Relaxed surfaces of Ca2SeS (R-3m)

Miller indices refer to the conventional cell with roughly a = 4.1 Å, c = 20.1 Å. A slab's termination, or an adsorbate's site, needn't be the most stable one. Unless it was free, the lattice is the bulk crystal's, which may come from another functional.

A (10-14) slab (10 Ca, 5 S and 5 Se atoms), relaxed in r2SCAN+rVV10:
20
Lattice="4.0934 0 0 0 8.1919 0 0 0 26.6693" pbc="T T F"
Se 2.047 2.049 7.445
Ca 0 4.159 7.592
S 2.047 6.16 7.562
Ca 0 8.146 7.643
S 0 0.011 10.445
Ca 2.047 2.004 10.438
Ca 2.047 6.198 10.403
Se 0 4.096 10.454
Ca 0 0.058 13.296
S 2.047 2.051 13.335
Se 2.047 6.146 13.335
Ca 0 4.043 13.373
Se 0 0.006 16.215
Ca 2.047 2.097 16.232
S 0 4.09 16.225
Ca 2.047 6.095 16.266
Ca 0 4.146 19.026
S 2.047 6.133 19.107
Ca 0 8.134 19.078
Se 2.047 2.052 19.224
